Relaxed point defects in LiAlSi2As4 (P-42c)

Each is one defect in a periodic cell, named by the atoms that it adds and removes. Nearby atoms may have rearranged, and its site needn't be the most stable one. Unless it was free, the lattice is the bulk crystal's, which may come from another functional.

One As vacancy (Al8As31Li8Si16, charge +3), loosely relaxed in r2SCAN:
63
Lattice="-11.2604 0 0 0 -11.2604 0 -5.6302 -5.6302 10.9059" pbc="T T T"
Si -2.866 -8.526 0.014
Al -11.14 -5.591 0.028
Si -2.862 -2.872 0.02
Si -8.393 -2.84 0.021
Al -5.529 -0.072 0.055
As -0.96 -7.549 1.165
As -4.222 -9.815 1.444
As -7.002 -7.055 1.378
As -4.229 -4.192 1.444
As -9.817 -4.128 1.425
As -7.009 -1.479 1.403
As -1.477 -1.526 1.428
Li -8.628 -11.113 2.414
Li -2.582 -5.84 2.494
Si -5.629 -8.448 2.733
Li -8.455 -5.624 2.74
Si -11.247 -2.808 2.745
Li -2.782 -11.239 2.763
Si -5.628 -2.819 2.776
Si -11.584 -8.211 3.214
As -9.86 -12.65 4.019
As -7.123 -9.794 3.984
As -4.208 -7.054 4.001
As -12.691 -4.175 4.007
As -4.236 -12.697 4.069
As -9.812 -7.109 4.133
As -7.06 -4.148 4.084
As -12.769 -9.827 4.266
Si -8.463 -14.029 5.437
Al -5.698 -11.25 5.418
Al -5.632 -5.619 5.425
Si -2.823 -2.809 5.415
Al -11.215 -11.283 5.535
Si -8.422 -8.5 5.527
Si -2.945 -8.395 5.531
Al -11.309 -5.584 5.457
As -12.737 -12.687 6.834
As -7.099 -12.672 6.839
As -12.769 -7.015 6.834
As -7.06 -7.044 6.839
As -9.84 -4.188 6.825
As -4.189 -4.187 6.809
As -9.778 -9.868 6.921
As -4.294 -9.809 6.864
Si -14.077 -11.195 8.073
Si -14.107 -5.582 8.11
Si -8.474 -5.641 8.107
Li -5.61 -14.063 8.185
Si -8.41 -11.287 8.214
Li -11.278 -8.403 8.164
Li -11.279 -14.055 8.265
Li -5.633 -8.392 8.337
As -7.135 -15.473 9.449
As -15.372 -12.617 9.442
As -12.735 -9.832 9.469
As -9.774 -7.053 9.496
As -12.729 -15.611 9.594
As -9.767 -12.655 9.577
As -7.088 -9.905 9.599
As -15.318 -6.942 9.616
Si -13.626 -13.755 10.511
Al -5.976 -5.988 10.605
Al -11.244 -11.178 10.881

One As vacancy (Al8As31Li8Si16, charge +1), loosely relaxed in r2SCAN:
63
Lattice="-11.2604 0 0 0 -11.2604 0 -5.6302 -5.6302 10.9059" pbc="T T T"
Si -8.452 -2.764 0.043
Si -2.779 -2.823 0.01
Al -11.213 -5.667 0.053
Al -5.539 -0.058 0.051
Al -11.323 -11.037 0.335
As -4.2 -9.771 1.372
As -1.288 -7.252 1.38
As -6.993 -7.05 1.39
As -9.84 -4.148 1.406
As -4.219 -4.124 1.422
As -7.059 -1.408 1.443
As -1.422 -1.485 1.453
Li -8.806 -10.946 2.384
Si -11.259 -8.875 2.56
Li -2.89 -11.302 2.749
Si -5.611 -8.469 2.717
Li -2.738 -5.691 2.661
Li -8.518 -5.679 2.784
Si -11.247 -2.82 2.757
Si -5.652 -2.797 2.768
As -9.93 -7.335 3.927
As -9.84 -12.684 4.033
As -7.101 -9.838 3.959
As -4.234 -7.09 4.034
As -4.261 -12.734 4.119
As -12.744 -9.878 4.104
As -12.651 -4.177 4.072
As -7.055 -4.178 4.069
Si -8.449 -14.065 5.438
Al -5.693 -11.249 5.449
Si -8.452 -8.486 5.41
Si -2.85 -8.449 5.442
Al -11.266 -5.754 5.373
Al -5.64 -5.649 5.445
Al -11.269 -11.285 5.464
Si -14.068 -2.825 5.455
As -9.787 -9.866 6.828
As -12.767 -7.062 6.835
As -7.078 -7.086 6.821
As -9.788 -4.316 6.78
As -4.18 -4.219 6.824
As -12.735 -12.675 6.858
As -7.114 -12.673 6.858
As -4.238 -9.793 6.852
Si -14.074 -11.196 8.119
Li -11.203 -14.079 8.154
Li -5.614 -14.074 8.193
Si -8.445 -11.251 8.183
Li -11.243 -8.436 8.166
Si -8.395 -5.658 8.178
Si -14.112 -5.62 8.155
Li -5.6 -8.331 8.367
As -12.661 -15.584 9.515
As -15.367 -12.647 9.489
As -9.815 -12.617 9.528
As -12.767 -9.788 9.507
As -9.747 -7.06 9.515
As -7.079 -15.458 9.566
As -7.068 -9.901 9.56
As -15.44 -6.794 9.748
Si -13.657 -13.816 10.574
Si -8.453 -14.041 10.884
Al -11.247 -11.144 10.883

One As vacancy (Al8As31Li8Si16, charge -1), loosely relaxed in r2SCAN:
63
Lattice="-11.2604 0 0 0 -11.2604 0 -5.6302 -5.6302 10.9059" pbc="T T T"
Al -11.204 -5.7 0.023
Al -5.645 -5.588 0.001
Si -8.456 -2.758 0.047
Si -2.77 -2.794 0.004
Si -8.465 -8.638 0.074
Al -11.195 -10.863 0.424
As -7.016 -7.099 1.339
As -4.219 -9.777 1.364
As -1.311 -7.254 1.38
As -9.846 -4.161 1.409
As -4.218 -4.119 1.388
As -7.052 -1.39 1.42
As -1.36 -1.437 1.398
Li -8.78 -10.808 2.274
Si -11.362 -8.953 2.558
Li -2.882 -11.319 2.717
Si -5.627 -8.418 2.691
Li -2.742 -5.676 2.671
Si -11.246 -2.796 2.734
Si -5.64 -2.786 2.732
Li -8.484 -5.733 2.759
As -9.965 -7.385 3.878
As -9.833 -12.636 3.987
As -7.065 -9.83 3.96
As -7.039 -4.17 4.036
As -4.248 -12.743 4.112
As -4.221 -7.096 4.057
As -12.635 -4.161 4.073
As -12.819 -9.883 4.158
Si -8.456 -8.493 5.38
Al -11.257 -5.777 5.35
Al -5.619 -5.631 5.441
Si -8.438 -2.788 5.389
Al -11.295 -11.29 5.462
Al -5.664 -11.24 5.454
Si -2.872 -8.452 5.503
Si -14.066 -2.832 5.478
As -9.746 -4.321 6.723
As -7.105 -12.67 6.832
As -9.785 -9.869 6.814
As -12.754 -7.053 6.85
As -7.074 -7.085 6.795
As -12.738 -12.675 6.877
As -4.233 -9.82 6.917
As -4.152 -4.243 6.851
Li -11.145 -14.096 8.077
Li -5.592 -14.034 8.186
Si -14.093 -11.249 8.204
Si -8.432 -11.247 8.172
Li -11.231 -8.438 8.179
Si -14.026 -5.593 8.228
Si -8.364 -5.642 8.17
Li -5.595 -8.308 8.378
As -12.608 -15.437 9.443
As -9.809 -12.615 9.497
As -12.755 -9.795 9.526
As -9.738 -7.025 9.51
As -7.047 -15.437 9.577
As -15.353 -12.694 9.561
As -7.065 -9.891 9.563
As -15.436 -6.76 9.764
Si -8.469 -14.045 10.877
Al -11.241 -5.618 10.87

One As vacancy (Al8As31Li8Si16, charge +2, atomic moments summing to 0.4 μB), loosely relaxed in r2SCAN:
63
Lattice="-11.2604 0 0 0 -11.2604 0 -5.6302 -5.6302 10.9059" pbc="T T T"
Si -2.863 -8.504 0.019
Al -11.17 -5.624 0.01
Si -2.838 -2.855 0.002
Si -8.4 -2.845 0.035
Al -5.584 -0.049 0.003
As -1.212 -7.304 1.296
As -4.238 -9.823 1.414
As -7 -7.073 1.381
As -9.831 -4.15 1.415
As -4.245 -4.157 1.412
As -1.456 -1.513 1.436
As -7.04 -1.444 1.403
Li -8.694 -10.976 2.341
Li -2.708 -5.71 2.627
Si -5.635 -8.45 2.726
Li -8.429 -5.633 2.737
Si -11.233 -2.809 2.747
Li -2.812 -11.249 2.75
Si -5.634 -2.79 2.753
Si -11.469 -8.333 3.059
As -9.839 -12.641 4.003
As -7.111 -9.811 3.987
As -4.22 -7.086 4.029
As -12.67 -4.153 4.041
As -4.234 -12.703 4.078
As -9.82 -7.117 4.099
As -7.035 -4.142 4.069
As -12.737 -9.84 4.206
Si -2.819 -14.065 5.44
Si -8.439 -14.028 5.418
Al -5.687 -11.252 5.429
Al -11.299 -5.614 5.45
Al -5.623 -5.623 5.43
Al -11.229 -11.289 5.512
Si -8.424 -8.494 5.498
Si -2.906 -8.415 5.514
As -12.741 -12.679 6.845
As -7.095 -12.673 6.842
As -7.06 -7.051 6.827
As -12.743 -7.041 6.834
As -9.8 -4.217 6.796
As -4.162 -4.221 6.818
As -9.779 -9.873 6.893
As -4.243 -9.838 6.867
Si -14.084 -11.245 8.148
Si -14.049 -5.588 8.141
Si -8.446 -5.645 8.125
Li -5.598 -14.063 8.172
Li -11.216 -14.023 8.183
Si -8.411 -11.276 8.204
Li -11.261 -8.432 8.181
Li -5.622 -8.389 8.298
As -12.643 -15.528 9.484
As -7.113 -15.459 9.471
As -15.381 -12.68 9.51
As -12.732 -9.85 9.495
As -9.764 -7.046 9.5
As -9.766 -12.651 9.559
As -7.073 -9.889 9.568
As -15.318 -6.961 9.591
Al -5.9 -5.922 10.668
Si -13.877 -14.005 10.788
Al -11.251 -11.218 10.896

One Li vacancy (Al8As32Li7Si16, charge -1), loosely relaxed in r2SCAN:
63
Lattice="-11.2604 0 0 0 -11.2604 0 -5.6302 -5.6302 10.9059" pbc="T T T"
Al -11.224 -11.234 0.037
Si -8.462 -8.479 0.027
Al -11.254 -5.628 0.002
Si -8.439 -2.789 0.02
Al -5.663 -0.019 0.036
As -4.231 -9.794 1.384
As -7.025 -7.11 1.373
As -1.378 -7.123 1.381
As -9.856 -4.155 1.383
As -4.247 -4.139 1.38
As -1.393 -1.468 1.373
As -9.75 -9.889 1.499
As -7.131 -1.389 1.477
Li -2.803 -11.26 2.728
Si -11.227 -8.48 2.717
Si -5.65 -8.471 2.733
Li -8.433 -5.631 2.727
Li -2.805 -5.624 2.729
Si -11.23 -2.782 2.731
Si -5.655 -2.78 2.712
As -9.766 -12.631 3.952
As -7.127 -9.856 3.968
As -4.24 -12.714 4.064
As -12.653 -9.791 4.071
As -9.863 -7.097 4.065
As -4.247 -7.106 4.064
As -12.642 -4.132 4.069
As -7.031 -4.144 4.067
Si -2.816 -14.063 5.448
Si -8.461 -14.037 5.42
Al -11.227 -11.283 5.422
Al -5.669 -11.232 5.418
Si -8.427 -8.462 5.427
Si -2.812 -8.444 5.446
Al -11.256 -5.627 5.452
Al -5.638 -5.626 5.451
As -12.72 -12.661 6.83
As -7.095 -12.66 6.832
As -9.788 -9.86 6.829
As -4.168 -9.859 6.82
As -12.731 -7.028 6.831
As -7.097 -7.039 6.837
As -9.786 -4.217 6.827
As -4.153 -4.233 6.827
Li -11.259 -14.081 8.188
Li -5.63 -14.082 8.175
Si -14.077 -11.262 8.174
Si -8.444 -11.262 8.171
Li -11.256 -8.452 8.174
Li -5.628 -8.454 8.189
Si -14.074 -5.631 8.182
Si -8.445 -5.629 8.178
As -12.729 -15.49 9.522
As -7.093 -15.491 9.529
As -15.425 -12.667 9.521
As -9.794 -12.652 9.522
As -7.107 -9.864 9.526
As -12.737 -9.846 9.521
As -15.433 -7.024 9.516
As -9.807 -7.025 9.526
Si -8.449 -14.081 10.905
Al -11.268 -11.252 10.903
Si -8.449 -8.44 10.902

One Al vacancy (Al7As32Li8Si16, charge -3), relaxed in r2SCAN:
63
Lattice="-11.2604 0 0 0 -11.2604 0 -5.6302 -5.6302 10.9059" pbc="T T T"
Al -5.627 -11.258 0.003
Si -8.483 -8.488 0.077
Si -2.789 -2.781 0.069
As -1.236 -1.428 1.142
As -10.044 -9.822 1.158
As -4.199 -9.787 1.38
As -7.012 -7.093 1.373
As -1.419 -7.076 1.379
As -9.84 -4.165 1.374
As -4.25 -4.17 1.386
As -7.055 -1.471 1.373
Li -2.687 -11.336 2.614
Li -8.555 -11.175 2.603
Si -11.174 -8.426 2.645
Si -11.349 -2.812 2.629
Si -5.632 -8.465 2.704
Li -8.412 -5.619 2.728
Li -2.835 -5.632 2.743
Si -5.629 -2.79 2.708
As -9.898 -12.741 3.996
As -4.203 -12.707 4.049
As -12.629 -9.751 4.013
As -7.065 -9.796 4.054
As -9.847 -7.066 4.081
As -4.26 -7.106 4.073
As -12.667 -4.166 4.078
As -7.016 -4.137 4.077
Si -8.477 -14.062 5.429
Al -11.262 -11.255 5.404
Al -5.636 -11.259 5.45
Si -14.055 -8.444 5.433
Si -8.436 -8.416 5.468
Al -11.261 -5.625 5.467
Al -5.634 -5.623 5.496
Si -2.821 -2.832 5.464
As -7.091 -12.699 6.84
As -12.74 -12.637 6.821
As -9.776 -9.881 6.819
As -4.177 -9.83 6.839
As -12.729 -7.039 6.83
As -9.793 -4.22 6.839
As -7.111 -7.008 6.891
As -4.139 -4.248 6.886
Li -11.267 -14.052 8.178
Si -14.095 -11.252 8.182
Si -8.43 -11.276 8.183
Li -11.262 -8.474 8.168
Li -5.706 -14.186 8.299
Li -5.554 -8.354 8.304
Si -14.085 -5.702 8.263
Si -8.426 -5.556 8.267
As -12.723 -15.467 9.524
As -15.415 -12.679 9.514
As -9.796 -12.648 9.523
As -12.738 -9.867 9.518
As -7.119 -9.845 9.517
As -9.808 -7.048 9.512
As -15.505 -6.833 9.735
As -7.021 -15.681 9.754
Si -8.383 -14.12 10.832
Si -14.143 -8.394 10.82
Al -11.263 -11.255 10.897
Al -5.628 -11.257 10.894

One Al vacancy (Al7As32Li8Si16, charge -2, atomic moments summing to 0.5 μB), relaxed in r2SCAN:
63
Lattice="-11.2604 0 0 0 -11.2604 0 -5.6302 -5.6302 10.9059" pbc="T T T"
Al -5.632 -11.255 0.004
Si -2.792 -2.786 0.033
Si -8.472 -8.46 0.085
As -1.219 -1.412 1.144
As -10.005 -9.83 1.156
As -4.212 -9.779 1.374
As -7.004 -7.072 1.392
As -1.422 -7.092 1.369
As -9.838 -4.187 1.389
As -4.226 -4.155 1.39
As -7.048 -1.464 1.39
Li -2.691 -11.292 2.61
Li -8.538 -11.17 2.624
Si -11.196 -8.455 2.63
Si -11.31 -2.809 2.645
Si -5.626 -8.451 2.713
Li -2.822 -5.635 2.737
Si -5.617 -2.787 2.716
Li -8.422 -5.628 2.765
As -9.88 -12.73 4.006
As -4.185 -12.692 4.039
As -12.635 -9.759 4.025
As -7.054 -9.788 4.055
As -9.883 -7.095 4.072
As -4.25 -7.094 4.075
As -12.672 -4.151 4.066
As -7.011 -4.132 4.076
Si -8.463 -14.056 5.433
Al -11.263 -11.26 5.412
Al -5.628 -11.247 5.45
Si -14.056 -8.431 5.439
Si -14.08 -14.079 5.465
Si -8.446 -8.423 5.455
Al -11.274 -5.615 5.465
Al -5.637 -5.623 5.488
As -7.076 -12.692 6.843
As -12.739 -12.64 6.83
As -9.781 -9.877 6.815
As -4.157 -9.828 6.841
As -9.791 -4.216 6.825
As -12.75 -7.019 6.859
As -7.136 -7 6.865
As -4.167 -4.225 6.881
Li -11.273 -14.069 8.173
Si -14.087 -11.251 8.193
Si -8.436 -11.273 8.171
Li -11.264 -8.471 8.16
Li -5.631 -8.393 8.23
Li -5.712 -14.178 8.317
Si -14.116 -5.653 8.276
Si -8.443 -5.563 8.253
As -12.738 -15.461 9.541
As -15.411 -12.672 9.519
As -9.798 -12.654 9.505
As -12.717 -9.866 9.524
As -7.118 -9.857 9.516
As -9.821 -7.046 9.508
As -15.511 -6.969 9.679
As -7.039 -15.7 9.751
Si -8.396 -14.121 10.826
Al -11.24 -11.256 10.905
Al -5.629 -11.266 10.898
Si -14.098 -8.438 10.88

One Si vacancy (Al8As32Li8Si15, charge -4), relaxed in r2SCAN:
63
Lattice="-11.2604 0 0 0 -11.2604 0 -5.6302 -5.6302 10.9059" pbc="T T T"
Si -8.445 -2.82 -0.001
Al -11.204 -11.207 0.096
Al -5.669 -5.662 0.096
As -9.863 -9.661 1.285
As -7.035 -7.184 1.282
As -4.233 -9.797 1.365
As -1.42 -7.098 1.375
As -9.863 -4.19 1.381
As -4.215 -4.142 1.374
As -1.395 -1.48 1.357
As -7.024 -1.442 1.371
Li -8.507 -11.162 2.648
Si -5.619 -8.315 2.638
Li -2.816 -11.275 2.711
Si -11.289 -8.571 2.658
Li -8.374 -5.712 2.675
Li -2.81 -5.617 2.734
Si -11.245 -2.811 2.706
Si -5.639 -2.809 2.705
As -6.999 -9.736 4.011
As -9.906 -7.141 4.014
As -9.851 -12.702 4.055
As -4.247 -12.723 4.078
As -12.714 -9.796 4.09
As -4.202 -7.103 4.082
As -7.036 -4.16 4.063
As -12.646 -4.143 4.081
Si -8.449 -8.443 5.406
Al -5.596 -5.624 5.45
Si -14.078 -14.074 5.492
Si -8.443 -14.065 5.452
Al -11.304 -11.27 5.453
Al -5.637 -11.208 5.453
Si -14.08 -8.448 5.473
Al -11.255 -5.666 5.451
As -7.068 -12.668 6.841
As -9.781 -9.876 6.818
As -12.721 -7.056 6.83
As -7.112 -7.023 6.818
As -9.808 -4.218 6.834
As -12.769 -12.64 6.884
As -4.161 -9.837 6.85
As -4.122 -4.268 6.878
Si -8.43 -11.272 8.183
Li -11.246 -8.454 8.189
Li -5.649 -8.444 8.201
Si -8.458 -5.624 8.183
Li -11.332 -14.142 8.255
Li -5.548 -14.027 8.254
Si -14.19 -11.276 8.266
Si -13.957 -5.636 8.255
As -7.084 -15.511 9.516
As -9.815 -12.637 9.513
As -12.726 -9.86 9.528
As -7.099 -9.877 9.544
As -15.431 -7.028 9.531
As -9.792 -7.023 9.537
As -12.853 -15.454 9.608
As -15.3 -12.714 9.634
Al -11.323 -16.818 10.8
Al -16.833 -11.342 10.822
Si -8.451 -14.081 10.895
Si -8.44 -8.445 10.894

One Si vacancy (Al8As32Li8Si15, charge -3, atomic moments summing to 0.5 μB), relaxed in r2SCAN:
63
Lattice="-11.2604 0 0 0 -11.2604 0 -5.6302 -5.6302 10.9059" pbc="T T T"
Si -8.453 -2.814 0.001
Al -11.239 -11.209 0.118
Al -5.657 -5.644 0.05
As -9.88 -9.685 1.307
As -7.038 -7.174 1.276
As -4.219 -9.8 1.37
As -1.415 -7.091 1.365
As -9.876 -4.185 1.367
As -4.222 -4.159 1.381
As -1.411 -1.501 1.372
As -7.037 -1.445 1.379
Li -2.813 -11.277 2.729
Li -8.514 -11.173 2.664
Si -11.295 -8.556 2.659
Si -5.615 -8.355 2.653
Li -8.428 -5.71 2.67
Li -2.805 -5.625 2.73
Si -11.252 -2.822 2.716
Si -5.641 -2.813 2.702
As -7.011 -9.748 4.019
As -9.919 -7.134 4.023
As -7.036 -4.182 4.044
As -9.851 -12.717 4.057
As -4.253 -12.731 4.074
As -12.718 -9.77 4.092
As -4.215 -7.089 4.077
As -12.658 -4.153 4.085
Al -11.299 -11.257 5.431
Si -8.452 -8.436 5.406
Si -8.453 -2.829 5.448
Si -14.075 -14.065 5.485
Al -5.646 -11.224 5.452
Si -2.847 -8.447 5.481
Al -11.27 -5.664 5.46
Al -5.608 -5.62 5.462
As -7.078 -12.685 6.834
As -9.782 -9.873 6.805
As -12.748 -7.046 6.843
As -7.113 -7.025 6.825
As -9.811 -4.235 6.843
As -12.771 -12.613 6.858
As -4.189 -9.838 6.858
As -4.141 -4.234 6.88
Li -11.296 -14.068 8.184
Si -8.432 -11.269 8.166
Li -11.242 -8.451 8.173
Li -5.64 -8.419 8.214
Si -8.452 -5.63 8.192
Li -5.538 -13.992 8.301
Si -14.181 -11.264 8.252
Si -13.997 -5.611 8.255
As -12.711 -15.472 9.543
As -7.089 -15.505 9.524
As -9.808 -12.637 9.504
As -7.087 -9.887 9.523
As -12.731 -9.84 9.518
As -9.775 -7.052 9.535
As -15.434 -6.996 9.557
As -15.199 -12.725 9.694
Al -16.826 -11.358 10.803
Al -11.277 -5.609 10.84
Si -8.449 -14.074 10.895
Si -8.431 -8.476 10.897

One interstitial As atom (Al8As33Li8Si16, charge +1), loosely relaxed in r2SCAN:
65
Lattice="-11.2604 0 0 0 -11.2604 0 -5.6302 -5.6302 10.9059" pbc="T T T"
Al -0.436 -11.288 0.149
Si -8.367 -2.784 0.105
As -8.692 -10.271 0.669
As -7.077 -7.116 1.282
As -1.378 -7.104 1.334
As -4.232 -9.771 1.38
As -4.252 -4.303 1.429
As -9.854 -4.139 1.37
As -1.578 -1.693 1.398
As -6.905 -1.518 1.454
As -10.629 -10.41 2.124
Li -2.776 -11.248 2.709
Si -5.662 -8.425 2.677
Li -8.465 -5.667 2.681
Li -2.76 -5.687 2.746
Si -11.283 -2.865 2.753
Si -5.559 -2.886 2.776
Li -8.374 -11.455 2.911
Si -11.459 -8.405 2.892
As -7.069 -9.753 4.032
As -4.294 -7.053 4.031
As -7.035 -4.202 4.039
As -4.234 -12.681 4.066
As -9.889 -7.095 4.067
As -12.697 -4.175 4.107
As -9.889 -12.829 4.154
As -12.864 -9.718 4.222
Si -2.824 -14.015 5.44
Al -11.294 -11.209 5.403
Al -5.695 -11.237 5.466
Si -8.444 -8.432 5.464
Si -3.019 -8.392 5.519
Al -11.296 -5.656 5.47
Al -5.656 -5.615 5.459
Si -8.454 -2.93 5.464
As -7.124 -12.717 6.806
As -12.797 -12.546 6.802
As -9.785 -9.859 6.807
As -12.813 -7.06 6.825
As -9.758 -4.323 6.835
As -4.18 -4.16 6.809
As -7.058 -7.053 6.879
As -4.36 -9.734 6.951
Li -11.022 -13.818 7.855
Si -8.423 -11.267 8.13
Si -14.139 -11.137 8.119
Li -11.259 -8.424 8.128
Si -13.94 -5.447 8.052
Li -5.645 -14.077 8.199
Si -8.453 -5.699 8.214
Li -5.549 -8.151 8.547
As -12.336 -15.411 9.163
As -15.405 -12.61 9.411
As -7.172 -15.448 9.509
As -9.799 -12.575 9.516
As -7.075 -9.876 9.494
As -12.771 -9.769 9.487
As -9.795 -7.099 9.547
As -15.115 -6.414 9.958
Si -13.77 -13.961 10.45
Si -8.506 -14.027 10.897
Al -16.846 -11.273 10.889
Al -11.329 -11.214 10.881
Si -8.535 -8.636 10.899
Al -11.231 -5.619 10.872

One interstitial As atom (Al8As33Li8Si16, charge +3), relaxed in r2SCAN:
65
Lattice="-11.2604 0 0 0 -11.2604 0 -5.6302 -5.6302 10.9059" pbc="T T T"
As -9.976 -4.109 1.239
As -9.828 -9.848 1.329
As -4.323 -9.758 1.323
As -6.969 -7.221 1.264
As -1.463 -7.154 1.327
As -1.352 -1.54 1.333
As -4.189 -4.184 1.394
As -7.009 -1.488 1.376
As -9.263 -6.466 1.826
Li -2.864 -11.304 2.619
Si -11.334 -8.553 2.608
Li -8.446 -11.303 2.698
Li -2.802 -5.684 2.707
Si -5.606 -2.839 2.703
Si -5.619 -8.488 2.814
Si -11.299 -2.8 2.808
Li -9.432 -4.622 3.858
As -12.698 -9.875 3.999
As -7.014 -4.19 4.025
As -9.813 -12.76 4.075
As -4.225 -12.752 4.051
As -7.038 -9.857 4.061
As -9.968 -7.229 4.106
As -4.211 -7.111 4.063
As -12.7 -4.196 4.063
Al -11.263 -11.287 5.411
Si -2.804 -8.506 5.399
Al -5.622 -5.65 5.436
Si -8.331 -14.054 5.486
Si -2.828 -14.076 5.459
Al -5.597 -11.294 5.459
Si -8.343 -8.504 5.485
Al -11.364 -5.603 5.549
As -12.702 -12.691 6.811
As -9.803 -9.859 6.782
As -4.14 -9.875 6.809
As -12.723 -7.142 6.83
As -7.055 -7.057 6.837
As -9.722 -4.262 6.788
As -4.161 -4.255 6.818
As -7.058 -12.655 6.883
Li -11.239 -14.132 8.1
Si -14.052 -11.283 8.118
Si -14.085 -5.703 8.109
Li -5.633 -14.142 8.193
Si -8.484 -11.272 8.153
Li -11.216 -8.484 8.195
Li -5.611 -8.506 8.167
Si -8.43 -5.687 8.172
As -12.69 -15.586 9.4
As -15.385 -12.691 9.446
As -7.125 -15.522 9.515
As -9.852 -12.687 9.474
As -12.722 -9.886 9.483
As -7.126 -9.883 9.465
As -15.42 -7.077 9.49
As -9.774 -7.068 9.519
Si -14.074 -14.217 10.745
Al -5.721 -11.382 10.788
Si -13.975 -8.423 10.839
Si -8.504 -14.107 10.852
Al -11.213 -11.192 10.868
Si -8.437 -8.496 10.883
Al -11.267 -5.677 10.864
Al -5.62 -5.662 10.862

One interstitial As atom (Al8As33Li8Si16, charge -1), loosely relaxed in r2SCAN:
65
Lattice="-11.2604 0 0 0 -11.2604 0 -5.6302 -5.6302 10.9059" pbc="T T T"
Si -2.81 -2.904 0.03
Al -11.191 -11.241 0.083
As -8.924 -10.15 0.641
As -1.398 -7.087 1.326
As -1.404 -1.53 1.331
As -4.249 -9.767 1.39
As -6.935 -6.944 1.367
As -9.85 -4.169 1.363
As -4.19 -4.219 1.416
As -7.014 -1.508 1.381
As -10.619 -10.34 2.363
Li -2.758 -11.251 2.693
Si -5.626 -8.378 2.72
Li -8.485 -5.654 2.728
Si -5.62 -2.865 2.701
Si -11.252 -2.825 2.722
Li -8.359 -11.325 2.827
Li -2.76 -5.657 2.762
Si -11.543 -8.365 2.945
As -4.249 -12.716 4.016
As -7.048 -9.718 4.048
As -7.031 -4.196 4.043
As -9.818 -12.821 4.127
As -9.938 -7.07 4.083
As -4.262 -7.03 4.094
As -12.659 -4.146 4.097
As -12.947 -9.678 4.255
Al -11.274 -11.18 5.29
Si -2.836 -14.038 5.438
Al -5.667 -11.255 5.416
Si -8.477 -8.418 5.448
Al -11.287 -5.608 5.518
Al -5.652 -5.589 5.479
Si -8.433 -2.923 5.484
Si -3.017 -8.371 5.602
As -12.756 -12.559 6.733
As -7.099 -12.695 6.803
As -9.811 -9.866 6.79
As -7.11 -7.027 6.838
As -4.324 -9.841 6.915
As -12.801 -7.004 6.863
As -9.743 -4.281 6.903
As -4.178 -4.181 6.854
Li -11.198 -13.945 7.962
Si -8.457 -11.296 8.124
Si -14.076 -11.177 8.112
Li -11.236 -8.391 8.137
Li -5.621 -14.039 8.232
Si -14.081 -5.582 8.198
Li -5.736 -8.432 8.253
Si -8.41 -5.669 8.263
As -12.532 -15.459 9.301
As -9.811 -12.665 9.484
As -15.338 -12.605 9.461
As -7.134 -9.922 9.505
As -12.71 -9.806 9.472
As -15.443 -7.059 9.488
As -7.06 -15.489 9.577
As -9.77 -7.064 9.577
Si -13.766 -13.859 10.71
Al -11.277 -16.871 10.889
Si -8.463 -14.075 10.894
Al -16.845 -11.268 10.872
Al -11.199 -11.18 10.858
Si -14.077 -8.451 10.875

One interstitial As atom (Al8As33Li8Si16, charge -3), relaxed in r2SCAN:
65
Lattice="-11.2604 0 0 0 -11.2604 0 -5.6302 -5.6302 10.9059" pbc="T T T"
Si -2.806 -8.447 0.04
Al -11.225 -5.683 0.019
Si -8.466 -2.811 0.009
Al -0.039 -11.286 0.058
Si -2.817 -2.8 0.11
As -4.319 -4.246 1.217
As -4.328 -9.723 1.357
As -1.385 -7.123 1.446
As -9.861 -4.164 1.405
As -7.044 -1.462 1.385
As -1.413 -1.442 1.454
As -10.023 -10.015 1.6
As -8.136 -8.287 1.591
As -6.274 -6.256 2.011
Li -2.913 -11.224 2.728
Si -5.728 -8.372 2.726
Li -8.559 -5.812 2.681
Li -2.932 -5.634 2.701
Si -5.632 -2.91 2.656
Li -8.393 -11.28 2.847
Si -11.34 -8.571 2.821
Si -11.254 -2.81 2.768
As -4.293 -12.772 4.044
As -9.845 -12.754 4.138
As -4.146 -7.215 4.149
As -12.689 -4.19 4.07
As -7.11 -4.184 4.057
As -12.747 -9.845 4.169
As -7.028 -9.759 4.206
As -9.959 -7.165 4.164
Al -5.633 -5.69 5.363
Si -2.849 -2.827 5.435
Si -8.418 -14.076 5.521
Al -11.269 -11.284 5.479
Al -5.642 -11.286 5.483
Si -8.479 -8.459 5.548
Al -11.313 -5.648 5.532
Si -14.059 -8.469 5.561
As -12.801 -12.65 6.83
As -4.233 -9.837 6.83
As -4.197 -4.272 6.792
As -7.085 -12.639 6.898
As -9.819 -9.882 6.916
As -12.721 -7.089 6.938
As -7.121 -7.002 6.862
As -9.799 -4.225 6.851
Li -11.241 -14.025 8.116
Si -14.174 -11.214 8.13
Li -5.631 -14.128 8.17
Si -8.391 -11.228 8.24
Li -5.667 -8.441 8.206
Si -14.12 -5.676 8.152
Si -8.451 -5.597 8.212
Li -11.207 -8.444 8.313
As -12.644 -15.592 9.291
As -15.443 -12.664 9.418
As -9.701 -12.712 9.472
As -12.796 -9.852 9.482
As -15.468 -7.025 9.546
As -7.089 -15.49 9.561
As -7.073 -9.84 9.599
As -9.73 -7.007 9.578
Si -13.38 -13.512 10.273
Al -11.618 -11.691 10.598
Al -11.292 -16.866 10.864
